Relaxed structures: Im-3m Li(110) on Pm-3m Ti3InN(110)

6 cells of Li(110) on 2 of Ti3InN(110), with [1-1-1] along [1-10]; the film is strained by −1.8% and −1.8% in the plane and +1.1% along its normal. The learned potential PET-MAD placed the film on the substrate, for up to three pairs of terminations. DFT then relaxed up to 6 Å on each side of the interface, with the rest of the substrate held and the rest of the film rigid, and the same atoms of each slab alone.

The interface (8 In, 30 Li, 8 N and 24 Ti atoms), relaxed in r2SCAN+rVV10:
70
Lattice="0 5.9093 0 -8.3571 0 0 0 0 35.84" pbc="T T F"
Ti -6.275 1.332 7
Ti -2.097 1.332 7
Ti -6.271 4.58 7.008
Ti -2.093 4.58 7.008
In -4.181 2.953 8.3
In -0.003 2.953 8.3
Ti -4.186 5.907 8.35
Ti -0.007 5.907 8.35
N -6.277 0.006 8.506
N -2.098 0.006 8.506
Ti -6.267 1.498 9.871
Ti -2.089 1.498 9.871
Ti -6.271 4.415 9.87
Ti -2.092 4.415 9.87
In -4.18 0.001 11.329
In -0.001 0.001 11.329
N -6.271 2.955 11.334
Ti -4.182 2.953 11.336
N -2.092 2.955 11.334
Ti -0.004 2.953 11.336
Ti -6.269 1.466 12.8
Ti -2.091 1.465 12.8
Ti -6.269 4.437 12.802
Ti -2.092 4.436 12.802
In -4.181 2.952 14.278
In -0.002 2.951 14.285
N -6.27 5.905 14.288
Ti -4.18 5.907 14.293
N -2.091 5.903 14.288
Ti -0.002 5.907 14.294
Ti -6.248 1.455 15.755
Ti -2.114 1.457 15.752
Ti -6.249 4.444 15.756
Ti -2.112 4.446 15.759
N -6.268 2.949 17.209
Ti -4.181 2.946 17.196
N -2.096 2.944 17.21
Ti -0.004 2.948 17.177
In -0.003 5.904 17.282
In -4.181 5.901 17.367
Li -2.128 1.539 18.649
Li -6.234 1.554 18.653
Li -6.237 4.342 18.654
Li -2.127 4.326 18.658
Li -0.004 5.86 19.951
Li -0.002 2.899 20.111
Li -4.18 5.867 20.412
Li -4.181 2.909 20.916
Li -6.731 1.157 21.842
Li -1.618 1.618 21.848
Li -6.745 4.168 21.843
Li -1.631 4.626 21.836
Li -2.709 0.79 24.145
Li -5.495 1.775 24.145
Li -8.281 2.76 24.145
Li -2.709 3.745 24.145
Li -5.495 4.73 24.145
Li -8.281 5.715 24.145
Li -6.881 0.786 26.578
Li -1.31 1.771 26.578
Li -4.096 2.755 26.578
Li -6.881 3.74 26.578
Li -1.31 4.725 26.578
Li -4.096 5.71 26.578
Li -2.709 0.792 28.958
Li -5.494 1.777 28.958
Li -8.28 2.762 28.958
Li -2.709 3.747 28.958
Li -5.494 4.732 28.958
Li -8.28 5.717 28.958

The slab of Pm-3m Ti3InN(110) alone (8 In, 8 N and 24 Ti atoms), relaxed in r2SCAN+rVV10:
40
Lattice="0 5.9093 0 -8.3571 0 0 0 0 24" pbc="T T F"
Ti -6.275 1.332 6.87
Ti -2.097 1.332 6.87
Ti -6.271 4.58 6.878
Ti -2.093 4.58 6.878
In -4.181 2.953 8.17
In -0.003 2.953 8.17
Ti -4.186 5.907 8.22
Ti -0.007 5.907 8.22
N -6.277 0.006 8.376
N -2.098 0.006 8.376
Ti -6.267 1.498 9.742
Ti -2.089 1.498 9.742
Ti -6.271 4.415 9.741
Ti -2.092 4.415 9.741
In -4.18 0.001 11.199
In -0.001 0.001 11.199
N -6.271 2.955 11.204
Ti -4.182 2.953 11.207
N -2.092 2.955 11.204
Ti -0.004 2.953 11.207
Ti -6.269 1.472 12.675
Ti -2.091 1.472 12.676
Ti -6.27 4.434 12.677
Ti -2.091 4.434 12.677
Ti -4.18 5.908 14.111
Ti -0.001 5.908 14.111
In -4.18 2.953 14.202
In -0.001 2.953 14.202
N -6.269 5.908 14.175
N -2.091 5.908 14.175
Ti -6.271 1.428 15.7
Ti -2.092 1.427 15.701
Ti -6.271 4.48 15.701
Ti -2.092 4.48 15.701
N -6.262 2.954 16.992
N -2.083 2.954 16.985
In -4.181 5.908 17.136
In -0.001 5.908 17.136
Ti -4.19 2.954 17.209
Ti -0.003 2.954 17.21

The strained slab of Im-3m Li(110) alone (30 Li atoms), relaxed in r2SCAN+rVV10:
30
Lattice="0 5.9093 0 -8.3571 0 0 0 0 23.04" pbc="T T F"
Li -2.699 0.788 6.709
Li -5.485 1.773 6.709
Li -8.27 2.758 6.709
Li -2.699 3.743 6.709
Li -5.485 4.728 6.709
Li -8.27 5.713 6.709
Li -6.873 0.784 9.088
Li -1.302 1.768 9.088
Li -4.087 2.753 9.088
Li -6.873 3.738 9.088
Li -1.302 4.723 9.088
Li -4.087 5.708 9.088
Li -2.699 0.785 11.517
Li -5.485 1.77 11.517
Li -8.271 2.755 11.517
Li -2.699 3.74 11.517
Li -5.485 4.724 11.517
Li -8.271 5.709 11.517
Li -6.871 0.78 13.95
Li -1.3 1.765 13.95
Li -4.085 2.75 13.95
Li -6.871 3.735 13.95
Li -1.3 4.72 13.95
Li -4.085 5.705 13.95
Li -2.698 0.787 16.33
Li -5.484 1.772 16.33
Li -8.27 2.756 16.33
Li -2.698 3.741 16.33
Li -5.484 4.726 16.33
Li -8.27 5.711 16.33

The interface (8 In, 30 Li, 8 N and 24 Ti atoms), relaxed in r2SCAN+rVV10:
70
Lattice="0 5.9093 0 -8.3571 0 0 0 0 35.84" pbc="T T F"
Ti -6.272 1.405 6.834
Ti -2.093 1.405 6.834
In -4.18 2.868 7.957
In -0.001 2.868 7.957
N -6.271 5.819 7.962
Ti -4.181 5.785 7.997
N -2.093 5.819 7.962
Ti -0.003 5.785 7.997
Ti -6.27 4.335 9.32
Ti -2.092 4.335 9.32
Ti -6.267 1.423 9.51
Ti -2.089 1.423 9.51
Ti -4.183 2.927 10.908
Ti -0.004 2.927 10.908
N -6.271 2.97 10.912
N -2.093 2.97 10.912
In -4.179 5.87 10.916
In -0.001 5.87 10.916
Ti -6.268 1.477 12.37
Ti -2.089 1.477 12.37
Ti -6.268 4.432 12.37
Ti -2.089 4.432 12.37
In -4.176 2.921 13.849
N -6.266 5.9 13.846
N -2.088 5.9 13.849
Ti 0.001 5.881 13.845
In 0 2.914 13.858
Ti -4.176 5.885 13.861
Ti -6.283 4.358 15.264
Ti -2.069 4.359 15.271
Ti -6.274 1.377 15.389
Ti -2.078 1.379 15.395
Ti -4.174 2.89 16.721
Ti -8.354 2.823 16.785
N -6.265 2.841 16.817
N -2.085 2.842 16.83
In -8.356 5.811 16.848
In -4.173 5.838 16.86
Ti -6.264 4.312 18.065
Ti -2.083 4.308 18.084
Li -6.238 1.491 18.285
Li -2.112 1.495 18.312
Li -8.325 0.39 19.591
Li -4.188 5.725 19.684
Li -4.218 2.809 19.764
Li -8.319 3.356 19.759
Li -6.7 1.946 21.616
Li -1.65 2.185 21.554
Li -6.715 4.91 21.612
Li -1.565 5.136 21.609
Li -4.129 3.886 22.115
Li -4.133 0.867 22.16
Li -8.353 0.904 24.293
Li -2.782 1.889 24.293
Li -5.568 2.874 24.293
Li -8.353 3.859 24.293
Li -2.782 4.844 24.293
Li -5.568 5.829 24.293
Li -4.168 0.9 26.726
Li -6.954 1.885 26.726
Li -1.382 2.869 26.726
Li -4.168 3.854 26.726
Li -6.954 4.839 26.726
Li -1.382 5.824 26.726
Li -8.352 0.906 29.106
Li -2.781 1.891 29.106
Li -5.567 2.876 29.106
Li -8.352 3.861 29.106
Li -2.781 4.846 29.106
Li -5.567 5.831 29.106

The slab of Pm-3m Ti3InN(110) alone (8 In, 8 N and 24 Ti atoms), relaxed in r2SCAN+rVV10:
40
Lattice="0 5.9093 0 -8.3571 0 0 0 0 25.6" pbc="T T F"
Ti -6.272 1.405 7.258
Ti -2.093 1.405 7.258
In -4.18 2.868 8.381
In -0.001 2.868 8.381
N -6.271 5.819 8.385
Ti -4.181 5.785 8.42
N -2.093 5.819 8.385
Ti -0.003 5.785 8.42
Ti -6.27 4.335 9.744
Ti -2.092 4.335 9.744
Ti -6.267 1.423 9.934
Ti -2.089 1.423 9.934
Ti -4.183 2.927 11.332
Ti -0.004 2.927 11.332
N -6.271 2.97 11.336
N -2.093 2.97 11.336
In -4.179 5.87 11.339
In -0.001 5.87 11.339
Ti -6.268 1.477 12.794
Ti -2.089 1.477 12.794
Ti -6.268 4.432 12.794
Ti -2.089 4.432 12.794
In -4.179 2.899 14.283
In 0 2.899 14.283
N -6.267 5.889 14.29
Ti -4.178 5.886 14.282
N -2.089 5.889 14.29
Ti 0.001 5.886 14.282
Ti -6.267 4.308 15.681
Ti -2.089 4.308 15.681
Ti -6.267 1.316 15.893
Ti -2.089 1.316 15.893
Ti -4.178 2.756 17.174
Ti 0 2.757 17.174
N -6.268 2.807 17.253
N -2.089 2.807 17.253
In -4.178 5.754 17.294
In 0.001 5.755 17.293
Ti -6.268 4.282 18.399
Ti -2.089 4.282 18.399

The interface (8 In, 30 Li, 8 N and 24 Ti atoms), relaxed in r2SCAN+rVV10:
70
Lattice="0 5.9093 0 -8.3571 0 0 0 0 35.84" pbc="T T F"
Ti -4.181 2.954 6.96
Ti -0.002 2.954 6.96
In -4.178 0.007 7.095
In 0 0.007 7.095
N -6.258 2.957 7.205
N -2.079 2.957 7.205
Ti -6.27 1.424 8.429
Ti -2.092 1.424 8.429
Ti -6.267 4.491 8.431
Ti -2.089 4.491 8.431
N -6.274 0.003 9.967
N -2.095 0.003 9.967
In -8.356 2.955 9.977
In -4.177 2.955 9.977
Ti -4.186 5.906 9.952
Ti -0.007 5.906 9.952
Ti -6.266 1.466 11.449
Ti -2.087 1.466 11.449
Ti -6.267 4.443 11.444
Ti -2.089 4.443 11.444
In -8.356 0.001 12.918
In -4.178 0.001 12.918
Ti -8.354 2.955 12.934
N -6.265 2.957 12.903
Ti -4.176 2.955 12.934
N -2.087 2.957 12.902
Ti -6.266 1.503 14.396
Ti -2.088 1.501 14.396
Ti -6.267 4.412 14.394
Ti -2.087 4.413 14.393
N -6.267 0.002 15.816
N -2.089 0.001 15.82
Ti -0.002 0.003 15.844
Ti -4.175 5.909 15.844
In -4.168 2.955 15.959
In -0.009 2.956 15.959
Ti -6.266 1.397 17.274
Ti -2.089 1.372 17.305
Ti -6.268 4.512 17.27
Ti -2.089 4.529 17.299
Li -4.109 0 18.885
Li -0.083 2.921 18.858
Li -4.094 2.955 18.861
Li -0.069 5.877 18.883
Li -6.272 1.425 20.071
Li -6.269 4.388 20.069
Li -2.083 1.429 20.701
Li -2.087 4.394 20.697
Li -4.646 2.681 21.845
Li -7.888 3.119 21.848
Li -7.869 0.165 21.884
Li -4.662 5.634 21.879
Li -3.456 0.388 24.152
Li -6.241 1.373 24.152
Li -0.67 2.358 24.152
Li -3.456 3.343 24.152
Li -6.241 4.328 24.152
Li -0.67 5.313 24.152
Li -7.628 0.383 26.585
Li -2.056 1.368 26.585
Li -4.842 2.353 26.585
Li -7.628 3.338 26.585
Li -2.056 4.323 26.585
Li -4.842 5.308 26.585
Li -3.455 0.39 28.965
Li -6.24 1.375 28.965
Li -0.669 2.36 28.965
Li -3.455 3.345 28.965
Li -6.24 4.33 28.965
Li -0.669 5.314 28.965

The slab of Pm-3m Ti3InN(110) alone (8 In, 8 N and 24 Ti atoms), relaxed in r2SCAN+rVV10:
40
Lattice="0 5.9093 0 -8.3571 0 0 0 0 24" pbc="T T F"
Ti -4.181 2.954 6.871
Ti -0.002 2.954 6.871
In -4.178 0.007 7.006
In 0 0.007 7.006
N -6.258 2.957 7.116
N -2.079 2.957 7.116
Ti -6.27 1.424 8.34
Ti -2.092 1.424 8.34
Ti -6.267 4.491 8.341
Ti -2.089 4.491 8.341
N -6.274 0.003 9.878
N -2.095 0.003 9.878
In -8.356 2.955 9.887
In -4.177 2.955 9.887
Ti -4.186 5.906 9.862
Ti -0.007 5.906 9.862
Ti -6.266 1.466 11.36
Ti -2.087 1.466 11.36
Ti -6.267 4.443 11.355
Ti -2.089 4.443 11.355
In -8.356 0.001 12.819
In -4.178 0.001 12.819
N -6.266 2.957 12.818
N -2.087 2.957 12.818
Ti -8.355 2.955 12.882
Ti -4.176 2.955 12.882
Ti -6.266 1.505 14.313
Ti -2.087 1.505 14.313
Ti -6.266 4.408 14.313
Ti -2.088 4.408 14.313
N -6.267 0.001 15.708
Ti -4.178 0 15.703
N -2.089 0.001 15.708
Ti 0.001 0 15.703
In -8.356 2.956 15.963
In -4.177 2.956 15.963
Ti -6.267 1.3 17.207
Ti -2.088 1.3 17.207
Ti -6.267 4.612 17.209
Ti -2.088 4.612 17.209
